Relaxed structures from a DFT study of atomic Cl adsorbed on Si-terminated C54-TiSi2(111) precovered with 10.3 Cl per nm²

They can include metastable forms and reference structures, such as a clean host or a free molecule. Learned potentials proposed many of the starting structures, and made any amorphous part.

A slab (Cl14Si48Ti24), relaxed in rev-vdW-DF2 with the first 30 atoms held:
86
Lattice="11.8869 0 0 -3.2621 11.4608 0 0 0 22.5" pbc="T T F"
Si 0.07 2.651 6
Si 6.014 2.651 6
Si 2.945 6.471 6
Si 8.889 6.471 6
Si -0.123 10.292 6
Si 5.82 10.292 6
Si 3.042 1.896 6.934
Si 8.986 1.896 6.934
Si -0.026 5.716 6.934
Si 5.917 5.716 6.934
Si 2.849 9.536 6.934
Si 8.792 9.536 6.934
Ti 5.072 0.384 7.256
Ti 11.016 0.384 7.256
Ti 2.004 4.204 7.256
Ti 7.947 4.204 7.256
Ti -1.065 8.024 7.256
Ti 4.879 8.024 7.256
Ti -0.968 3.448 8.19
Ti 4.975 3.448 8.19
Ti 1.907 7.269 8.19
Ti 7.85 7.269 8.19
Ti -1.162 11.089 8.19
Ti 4.782 11.089 8.19
Si 1.062 1.936 8.512
Si 7.005 1.936 8.512
Si 3.937 5.757 8.512
Si 9.88 5.757 8.512
Si 0.868 9.577 8.512
Si 6.812 9.577 8.512
Si 9.964 1.196 9.416
Si 0.942 5.016 9.399
Si -2.131 8.825 9.426
Si 3.809 8.857 9.429
Si 3.991 1.222 9.476
Si 6.873 4.991 9.474
Si 8.89 3.443 9.721
Si 2.925 3.487 9.719
Si -0.166 7.254 9.657
Si 5.796 7.26 9.71
Si 2.698 11.122 9.685
Si 8.642 11.088 9.674
Si -0.261 10.322 10.541
Si -0.021 2.658 10.566
Si 5.786 10.344 10.644
Si 8.822 6.472 10.653
Si 2.904 6.586 10.748
Si 5.926 2.71 10.86
Ti 7.981 1.184 11.013
Ti -1.024 4.962 11.024
Ti 7.716 8.726 10.959
Ti 1.781 8.885 11.027
Ti 4.853 5.055 11.142
Ti 2.043 1.171 11.23
Ti 10.945 0.329 11.928
Ti 1.792 4.197 11.889
Si 0.823 6.583 11.938
Ti -1.241 7.934 11.897
Ti 4.819 8.093 11.897
Ti 4.868 0.263 11.99
Ti 7.957 4.142 11.969
Si 6.852 6.357 12.04
Si 3.78 10.367 12.025
Si -2.288 10.192 12.064
Si 10.003 2.656 12.2
Si 3.957 2.852 12.306
Si 0.37 2.415 13.127
Si 0.343 9.442 13.149
Si 7.012 1.569 13.178
Si 9.632 5.493 13.339
Si 5.616 11.277 13.287
Cl 2.881 0.252 13.44
Cl 6.826 8.157 13.379
Si 4.201 5.699 13.592
Cl 3.637 7.87 14.035
Cl 8.638 10.691 14.036
Cl 9.711 7.532 14.136
Cl 2.059 5.228 14.189
Cl 5.811 0.306 14.446
Cl 7.308 3.294 14.363
Cl 4.066 2.868 14.462
Cl 10.404 4.689 15.118
Cl 0.658 2.182 15.201
Cl 0.678 9.186 15.201
Cl 5.285 5.662 15.396
Cl 5.679 11.43 15.399

A slab (Cl14Si48Ti24), relaxed in rev-vdW-DF2 with the first 30 atoms held:
86
Lattice="11.8869 0 0 -3.2621 11.4608 0 0 0 22.5" pbc="T T F"
Si 0.07 2.651 6
Si 6.014 2.651 6
Si 2.945 6.471 6
Si 8.889 6.471 6
Si -0.123 10.292 6
Si 5.82 10.292 6
Si 3.042 1.896 6.934
Si 8.986 1.896 6.934
Si -0.026 5.716 6.934
Si 5.917 5.716 6.934
Si 2.849 9.536 6.934
Si 8.792 9.536 6.934
Ti 5.072 0.384 7.256
Ti 11.016 0.384 7.256
Ti 2.004 4.204 7.256
Ti 7.947 4.204 7.256
Ti -1.065 8.024 7.256
Ti 4.879 8.024 7.256
Ti -0.968 3.448 8.19
Ti 4.975 3.448 8.19
Ti 1.907 7.269 8.19
Ti 7.85 7.269 8.19
Ti -1.162 11.089 8.19
Ti 4.782 11.089 8.19
Si 1.062 1.936 8.512
Si 7.005 1.936 8.512
Si 3.937 5.757 8.512
Si 9.88 5.757 8.512
Si 0.868 9.577 8.512
Si 6.812 9.577 8.512
Si 0.939 5.029 9.402
Si 6.869 5.063 9.402
Si 3.968 1.215 9.463
Si 9.894 1.225 9.457
Si -2.15 8.853 9.453
Si 3.757 8.876 9.454
Si 5.76 7.29 9.636
Si 2.917 3.484 9.67
Si 8.843 3.513 9.684
Si -0.162 7.276 9.716
Si 2.701 11.149 9.727
Si 8.638 11.123 9.728
Si 0.06 2.672 10.535
Si 6.008 2.739 10.526
Si 2.837 6.456 10.605
Si 8.87 6.525 10.616
Si -0.212 10.325 10.598
Si 5.695 10.356 10.574
Ti -0.967 4.943 11.029
Ti 4.948 5.012 11.117
Ti 7.684 8.827 11.096
Ti 2.058 1.161 11.197
Ti 7.988 1.202 11.23
Ti 1.776 8.772 11.268
Ti 4.734 8.031 11.783
Ti 1.9 4.116 11.893
Ti 10.907 0.334 12.025
Ti 4.987 0.406 12.008
Ti 7.948 4.282 11.957
Si 6.859 6.522 11.952
Ti -1.208 7.896 11.957
Si 4.033 2.822 12.133
Si 9.969 2.78 12.078
Si -2.256 10.187 12.227
Si 3.703 10.289 12.227
Si 0.892 6.393 12.328
Si 0.218 2.644 13.139
Si 6.218 2.665 13.081
Si 6.159 9.55 13.21
Si 8.676 7.013 13.272
Si 0.204 9.582 13.307
Cl 4.476 6.196 13.409
Si 2.641 7.658 13.433
Cl 3.026 0.456 13.476
Cl 8.981 0.46 13.539
Cl 2.964 3.623 14.078
Cl 9.085 3.843 14.053
Cl -0.462 6.633 14.122
Cl -3.07 10.972 14.187
Cl 2.863 11.061 14.2
Cl 0.088 2.633 15.246
Cl 6.135 2.82 15.184
Cl 8.434 6.956 15.339
Cl 6.117 9.287 15.274
Cl 0.055 9.562 15.399
Cl 2.784 7.761 15.486

A slab (Cl14Si48Ti24), relaxed in rev-vdW-DF2 with the first 30 atoms held:
86
Lattice="11.8869 0 0 -3.2621 11.4608 0 0 0 22.5" pbc="T T F"
Si 0.07 2.651 6
Si 6.014 2.651 6
Si 2.945 6.471 6
Si 8.889 6.471 6
Si -0.123 10.292 6
Si 5.82 10.292 6
Si 3.042 1.896 6.934
Si 8.986 1.896 6.934
Si -0.026 5.716 6.934
Si 5.917 5.716 6.934
Si 2.849 9.536 6.934
Si 8.792 9.536 6.934
Ti 5.072 0.384 7.256
Ti 11.016 0.384 7.256
Ti 2.004 4.204 7.256
Ti 7.947 4.204 7.256
Ti -1.065 8.024 7.256
Ti 4.879 8.024 7.256
Ti -0.968 3.448 8.19
Ti 4.975 3.448 8.19
Ti 1.907 7.269 8.19
Ti 7.85 7.269 8.19
Ti -1.162 11.089 8.19
Ti 4.782 11.089 8.19
Si 1.062 1.936 8.512
Si 7.005 1.936 8.512
Si 3.937 5.757 8.512
Si 9.88 5.757 8.512
Si 0.868 9.577 8.512
Si 6.812 9.577 8.512
Si 0.923 5.037 9.407
Si 6.866 5.037 9.407
Si -2.158 8.883 9.449
Si 3.785 8.882 9.449
Si 3.961 1.227 9.456
Si 9.904 1.227 9.456
Si 2.903 3.502 9.679
Si 8.847 3.502 9.679
Si -0.163 7.275 9.672
Si 5.78 7.275 9.673
Si 2.688 11.143 9.724
Si 8.631 11.143 9.724
Si 0.032 2.703 10.538
Si 5.975 2.703 10.538
Si 2.86 6.492 10.602
Si 8.804 6.492 10.603
Si -0.222 10.345 10.595
Si 5.722 10.346 10.595
Ti -0.97 5.012 11.149
Ti 4.973 5.012 11.149
Ti 2.046 1.197 11.212
Ti 7.99 1.197 11.212
Ti 1.794 8.825 11.216
Ti 7.738 8.825 11.216
Ti -1.203 8.025 11.799
Ti 4.74 8.025 11.799
Ti 1.895 4.145 11.914
Ti 7.838 4.145 11.915
Ti 4.968 0.389 12.014
Ti 10.912 0.389 12.014
Si 4 2.816 12.114
Si 9.944 2.816 12.113
Si 1.013 6.48 12.142
Si 6.956 6.48 12.142
Si -2.231 10.294 12.218
Si 3.712 10.294 12.218
Si 0.179 2.682 13.148
Si 6.123 2.68 13.148
Si 0.212 9.528 13.252
Si 6.156 9.527 13.252
Cl -1.462 6.211 13.429
Cl 4.481 6.21 13.429
Cl 3.042 0.44 13.523
Cl 8.985 0.441 13.522
Si 2.59 7.636 13.47
Si 8.533 7.636 13.471
Cl 2.916 3.649 14.082
Cl 8.859 3.651 14.083
Cl -3.083 11.044 14.202
Cl 2.861 11.044 14.201
Cl 0.012 2.775 15.252
Cl 5.956 2.771 15.252
Cl 0.002 9.321 15.321
Cl 5.946 9.323 15.322
Cl 2.759 7.704 15.528
Cl 8.701 7.703 15.528

A slab (Cl15Si48Ti24), relaxed in rev-vdW-DF2 with the first 30 atoms held:
87
Lattice="11.8869 0 0 -3.2621 11.4608 0 0 0 22.5" pbc="T T F"
Si 0.07 2.651 6
Si 6.014 2.651 6
Si 2.945 6.471 6
Si 8.889 6.471 6
Si -0.123 10.292 6
Si 5.82 10.292 6
Si 3.042 1.896 6.934
Si 8.986 1.896 6.934
Si -0.026 5.716 6.934
Si 5.917 5.716 6.934
Si 2.849 9.536 6.934
Si 8.792 9.536 6.934
Ti 5.072 0.384 7.256
Ti 11.016 0.384 7.256
Ti 2.004 4.204 7.256
Ti 7.947 4.204 7.256
Ti -1.065 8.024 7.256
Ti 4.879 8.024 7.256
Ti -0.968 3.448 8.19
Ti 4.975 3.448 8.19
Ti 1.907 7.269 8.19
Ti 7.85 7.269 8.19
Ti -1.162 11.089 8.19
Ti 4.782 11.089 8.19
Si 1.062 1.936 8.512
Si 7.005 1.936 8.512
Si 3.937 5.757 8.512
Si 9.88 5.757 8.512
Si 0.868 9.577 8.512
Si 6.812 9.577 8.512
Si 9.949 1.205 9.419
Si 0.946 5.023 9.397
Si -2.129 8.851 9.424
Si 3.941 1.246 9.451
Si 6.885 5.002 9.455
Si 3.764 8.814 9.454
Si 2.622 11.169 9.645
Si 2.923 3.499 9.686
Si 8.907 3.451 9.726
Si -0.181 7.263 9.653
Si 5.789 7.258 9.687
Si 8.64 11.106 9.689
Si -0.027 2.664 10.56
Si -0.234 10.313 10.563
Si 6.041 2.762 10.736
Si 2.85 6.488 10.684
Si 8.837 6.496 10.651
Si 5.856 10.361 10.696
Ti 7.719 8.726 10.943
Ti -1.044 4.962 10.975
Ti 4.853 5.032 11.107
Ti 2.006 1.163 11.204
Ti 8.064 1.222 11.16
Ti 1.786 8.813 11.235
Si 3.726 10.445 11.731
Ti 4.729 8.013 11.849
Ti 1.814 4.178 11.854
Si 0.75 6.489 11.938
Ti -1.237 7.988 11.902
Ti 4.873 0.346 12.035
Ti 10.939 0.392 11.955
Si 3.982 2.788 12.015
Ti 7.994 4.193 11.958
Si 6.828 6.376 11.974
Si -2.322 10.21 12.08
Si 10.074 2.768 12.243
Si 0.434 2.431 13.132
Si 6.791 1.753 13.203
Si 0.228 9.591 13.225
Si 9.676 5.535 13.331
Cl 6.75 8.132 13.308
Cl 3.02 8.201 13.446
Cl 2.857 0.371 13.478
Si 9.003 0.639 13.683
Si 4.247 5.048 13.722
Cl 8.522 10.72 14.044
Cl 1.97 5.343 14.067
Cl 9.649 7.587 14.108
Cl 7.058 3.608 14.246
Cl 5.729 0.468 14.565
Cl 5.158 10.308 14.642
Cl 4.02 3.237 14.877
Cl -1.286 4.846 15.08
Cl 0.793 2.217 15.192
Cl 4.963 6.232 15.319
Cl 0.501 9.314 15.28
Cl 9.371 1.718 15.432

A slab (Cl15Si48Ti24), relaxed in rev-vdW-DF2 with the first 30 atoms held:
87
Lattice="11.8869 0 0 -3.2621 11.4608 0 0 0 22.5" pbc="T T F"
Si 0.07 2.651 6
Si 6.014 2.651 6
Si 2.945 6.471 6
Si 8.889 6.471 6
Si -0.123 10.292 6
Si 5.82 10.292 6
Si 3.042 1.896 6.934
Si 8.986 1.896 6.934
Si -0.026 5.716 6.934
Si 5.917 5.716 6.934
Si 2.849 9.536 6.934
Si 8.792 9.536 6.934
Ti 5.072 0.384 7.256
Ti 11.016 0.384 7.256
Ti 2.004 4.204 7.256
Ti 7.947 4.204 7.256
Ti -1.065 8.024 7.256
Ti 4.879 8.024 7.256
Ti -0.968 3.448 8.19
Ti 4.975 3.448 8.19
Ti 1.907 7.269 8.19
Ti 7.85 7.269 8.19
Ti -1.162 11.089 8.19
Ti 4.782 11.089 8.19
Si 1.062 1.936 8.512
Si 7.005 1.936 8.512
Si 3.937 5.757 8.512
Si 9.88 5.757 8.512
Si 0.868 9.577 8.512
Si 6.812 9.577 8.512
Si 4 1.205 9.431
Si 9.943 1.228 9.44
Si 0.925 4.995 9.446
Si 6.892 5.029 9.417
Si -2.176 8.854 9.405
Si 3.787 8.862 9.405
Si 2.72 11.139 9.643
Si 2.915 3.442 9.681
Si 8.854 3.423 9.691
Si -0.206 7.281 9.723
Si 5.758 7.287 9.691
Si 8.633 11.156 9.657
Si 5.766 10.367 10.506
Si 2.85 6.526 10.622
Si 8.831 6.581 10.561
Si -0.239 10.306 10.608
Si 5.944 2.7 10.718
Si -0.033 2.62 10.843
Ti -1.135 4.962 10.994
Ti 4.913 5.062 10.974
Ti 1.762 8.806 11.016
Ti 7.68 8.801 11.021
Ti 2.122 1.148 11.142
Ti 7.978 1.108 11.169
Ti 4.98 0.349 11.826
Ti 10.868 0.306 11.903
Ti 1.852 4.109 11.875
Ti 7.838 4.206 11.859
Si 3.75 10.198 11.877
Ti 4.794 7.924 12.037
Si -2.321 10.237 11.988
Si 0.819 6.354 12.126
Ti -1.097 7.992 12.129
Si 6.896 6.479 12.176
Si 9.858 2.72 12.268
Si 4.053 2.887 12.257
Si 3.444 5.661 12.968
Si 9.226 6.023 13.019
Si 5.893 10.28 13.071
Si 0.74 9.708 13.217
Cl 3.054 0.347 13.432
Cl 6.696 0.804 13.478
Cl 3.27 7.606 14.009
Cl 6.351 7.411 14.113
Cl -2.219 9.204 14.071
Cl 0.161 6.87 14.184
Si 10.977 2.57 14.317
Cl 0.995 3.57 14.305
Cl 7.06 3.756 14.311
Cl 11.661 0.566 14.402
Si 5.015 3.114 14.426
Cl 9.197 5.985 15.143
Cl 1.304 9.786 15.236
Cl 5.578 10.386 15.178
Cl 4.189 4.875 15.338
Cl 4.897 1.834 16.036
Cl 10.191 2.849 16.191

A slab (Cl15Si48Ti24), relaxed in rev-vdW-DF2 with the first 30 atoms held:
87
Lattice="11.8869 0 0 -3.2621 11.4608 0 0 0 22.5" pbc="T T F"
Si 0.07 2.651 6
Si 6.014 2.651 6
Si 2.945 6.471 6
Si 8.889 6.471 6
Si -0.123 10.292 6
Si 5.82 10.292 6
Si 3.042 1.896 6.934
Si 8.986 1.896 6.934
Si -0.026 5.716 6.934
Si 5.917 5.716 6.934
Si 2.849 9.536 6.934
Si 8.792 9.536 6.934
Ti 5.072 0.384 7.256
Ti 11.016 0.384 7.256
Ti 2.004 4.204 7.256
Ti 7.947 4.204 7.256
Ti -1.065 8.024 7.256
Ti 4.879 8.024 7.256
Ti -0.968 3.448 8.19
Ti 4.975 3.448 8.19
Ti 1.907 7.269 8.19
Ti 7.85 7.269 8.19
Ti -1.162 11.089 8.19
Ti 4.782 11.089 8.19
Si 1.062 1.936 8.512
Si 7.005 1.936 8.512
Si 3.937 5.757 8.512
Si 9.88 5.757 8.512
Si 0.868 9.577 8.512
Si 6.812 9.577 8.512
Si 4.019 1.218 9.419
Si 9.947 1.236 9.435
Si 0.908 5.015 9.446
Si 6.901 5.026 9.429
Si -2.187 8.841 9.441
Si 3.764 8.861 9.452
Si 8.64 11.169 9.632
Si 2.886 3.439 9.664
Si 8.856 3.429 9.705
Si -0.199 7.292 9.717
Si 5.754 7.293 9.697
Si 2.74 11.17 9.673
Si 5.82 10.384 10.508
Si 2.778 6.489 10.559
Si 8.743 6.505 10.561
Si -0.098 10.347 10.554
Si 5.927 2.699 10.747
Si -0.069 2.612 10.835
Ti 4.863 5.049 10.918
Ti -1.16 4.974 11.022
Ti 2.131 1.175 11.074
Ti 7.994 1.138 11.165
Ti 7.747 8.786 11.209
Ti 1.851 8.796 11.278
Si -2.155 10.327 11.786
Ti 4.971 0.334 11.874
Ti 10.937 0.298 11.904
Ti 1.78 4.106 11.851
Ti 7.812 4.203 11.855
Si 3.829 10.3 11.922
Ti 4.768 7.935 12.016
Ti -1.169 7.978 12.04
Si 0.744 6.343 12.164
Si 6.752 6.402 12.197
Si 9.829 2.692 12.322
Si 4.016 2.956 12.271
Si 3.39 5.62 12.869
Si 5.996 10.192 13.06
Si 9.276 5.759 13.155
Si 0.308 9.763 13.278
Cl 2.981 0.535 13.403
Cl 6.705 0.713 13.549
Cl 8.785 8.112 13.536
Cl 2.921 7.939 13.603
Cl 0.068 6.958 14.204
Cl 5.961 7.13 14.184
Cl -0.08 0.409 14.338
Si 10.984 2.391 14.346
Cl 0.923 3.52 14.342
Cl 6.913 3.735 14.365
Si 4.856 3.189 14.482
Cl 9.43 5.493 15.241
Cl 5.754 10.255 15.173
Cl 0.801 9.844 15.331
Cl 3.955 4.885 15.423
Cl 4.752 1.841 16.034
Cl 10.205 2.423 16.246

A slab (Cl15Si48Ti24), relaxed in rev-vdW-DF2 with the first 30 atoms held:
87
Lattice="11.8869 0 0 -3.2621 11.4608 0 0 0 22.5" pbc="T T F"
Si 0.07 2.651 6
Si 6.014 2.651 6
Si 2.945 6.471 6
Si 8.889 6.471 6
Si -0.123 10.292 6
Si 5.82 10.292 6
Si 3.042 1.896 6.934
Si 8.986 1.896 6.934
Si -0.026 5.716 6.934
Si 5.917 5.716 6.934
Si 2.849 9.536 6.934
Si 8.792 9.536 6.934
Ti 5.072 0.384 7.256
Ti 11.016 0.384 7.256
Ti 2.004 4.204 7.256
Ti 7.947 4.204 7.256
Ti -1.065 8.024 7.256
Ti 4.879 8.024 7.256
Ti -0.968 3.448 8.19
Ti 4.975 3.448 8.19
Ti 1.907 7.269 8.19
Ti 7.85 7.269 8.19
Ti -1.162 11.089 8.19
Ti 4.782 11.089 8.19
Si 1.062 1.936 8.512
Si 7.005 1.936 8.512
Si 3.937 5.757 8.512
Si 9.88 5.757 8.512
Si 0.868 9.577 8.512
Si 6.812 9.577 8.512
Si 9.954 1.205 9.431
Si 0.937 5.035 9.399
Si 6.898 5.011 9.438
Si -2.144 8.831 9.411
Si 3.802 8.844 9.44
Si 3.955 1.223 9.455
Si 2.882 3.504 9.724
Si 8.91 3.453 9.718
Si 5.793 7.243 9.664
Si -0.169 7.265 9.662
Si 2.667 11.142 9.672
Si 8.628 11.093 9.681
Si -0.274 10.299 10.539
Si 0.009 2.708 10.572
Si 8.824 6.485 10.638
Si 6.055 2.768 10.699
Si 2.845 6.554 10.72
Si 5.787 10.325 10.68
Ti 7.71 8.722 10.934
Ti -1.048 4.986 10.992
Ti 4.847 5.044 11.032
Ti 8.027 1.175 11.13
Ti 1.741 8.843 11.06
Ti 1.988 1.123 11.179
Ti 4.805 8.092 11.805
Ti 10.919 0.38 11.944
Ti 7.942 4.175 11.932
Ti -1.238 7.952 11.873
Si 3.671 10.364 11.872
Ti 4.842 0.273 12.024
Si 6.836 6.36 11.996
Si -2.324 10.197 12.048
Si 4.037 2.729 12.052
Ti 1.987 4.193 12.101
Si 0.791 6.493 12.082
Si 10.033 2.766 12.213
Si 0.377 2.403 13.115
Si 6.767 1.681 13.165
Si 0.295 9.48 13.165
Si 9.591 5.518 13.328
Cl 6.828 8.154 13.29
Cl 2.821 0.289 13.444
Si 4.426 5.824 13.359
Si 8.979 0.616 13.647
Cl 3.417 7.736 13.806
Cl 8.503 10.715 14.024
Cl 1.281 5.575 14.061
Cl 9.69 7.569 14.114
Cl 3.469 3.208 14.169
Cl 6.916 3.518 14.184
Cl 5.038 10.262 14.54
Cl 5.644 0.534 14.582
Cl 0.609 2.239 15.206
Cl 10.179 4.748 15.181
Cl 0.658 9.222 15.211
Cl 5.258 5.832 15.292
Cl 9.249 1.613 15.456

A slab (Cl14Si48Ti24), relaxed in rev-vdW-DF2 with the first 30 atoms held:
86
Lattice="11.8869 0 0 -3.2621 11.4608 0 0 0 22.5" pbc="T T F"
Si 0.07 2.651 6
Si 6.014 2.651 6
Si 2.945 6.471 6
Si 8.889 6.471 6
Si -0.123 10.292 6
Si 5.82 10.292 6
Si 3.042 1.896 6.934
Si 8.986 1.896 6.934
Si -0.026 5.716 6.934
Si 5.917 5.716 6.934
Si 2.849 9.536 6.934
Si 8.792 9.536 6.934
Ti 5.072 0.384 7.256
Ti 11.016 0.384 7.256
Ti 2.004 4.204 7.256
Ti 7.947 4.204 7.256
Ti -1.065 8.024 7.256
Ti 4.879 8.024 7.256
Ti -0.968 3.448 8.19
Ti 4.975 3.448 8.19
Ti 1.907 7.269 8.19
Ti 7.85 7.269 8.19
Ti -1.162 11.089 8.19
Ti 4.782 11.089 8.19
Si 1.062 1.936 8.512
Si 7.005 1.936 8.512
Si 3.937 5.757 8.512
Si 9.88 5.757 8.512
Si 0.868 9.577 8.512
Si 6.812 9.577 8.512
Si 9.956 1.203 9.41
Si 0.949 5.027 9.4
Si 6.88 5.003 9.448
Si -2.136 8.861 9.431
Si 3.97 1.205 9.459
Si 3.781 8.834 9.456
Si -0.199 7.272 9.64
Si 2.909 3.479 9.672
Si 8.889 3.457 9.715
Si 5.787 7.257 9.676
Si 2.695 11.136 9.685
Si 8.631 11.102 9.696
Si -0.028 2.664 10.559
Si -0.242 10.291 10.576
Si 2.859 6.482 10.663
Si 8.838 6.526 10.655
Si 5.746 10.338 10.71
Si 6.033 2.732 10.784
Ti -1.059 4.966 10.967
Ti 7.7 8.747 10.952
Ti 8.075 1.226 11.075
Ti 4.863 5.024 11.108
Ti 2.005 1.156 11.209
Ti 1.833 8.849 11.259
Ti 4.721 8.012 11.836
Ti 4.87 0.381 11.91
Ti 1.799 4.194 11.864
Si 0.74 6.501 11.888
Ti -1.232 8.009 11.917
Ti 10.9 0.379 11.964
Si 3.932 2.804 11.954
Ti 7.963 4.164 11.989
Si 6.824 6.39 11.971
Si -2.333 10.229 12.102
Si 3.716 10.523 12.06
Si 10.091 2.777 12.232
Si 0.449 2.39 13.13
Si 6.654 1.683 13.174
Si 0.285 9.608 13.249
Si 9.702 5.541 13.307
Cl 6.71 8.162 13.338
Cl 2.981 8.003 13.415
Cl 3.027 0.353 13.553
Si 8.877 0.769 13.624
Si 4.296 4.919 13.78
Cl 2.049 5.165 14.12
Cl 9.657 7.582 14.119
Cl 8.455 10.727 14.062
Cl 7.144 3.632 14.216
Cl 4.642 10.379 14.38
Cl 4.15 3.096 14.93
Cl -1.326 4.794 15.067
Cl 0.797 2.173 15.19
Cl 4.986 6.154 15.347
Cl 0.654 9.319 15.289
Cl 9.331 1.536 15.503
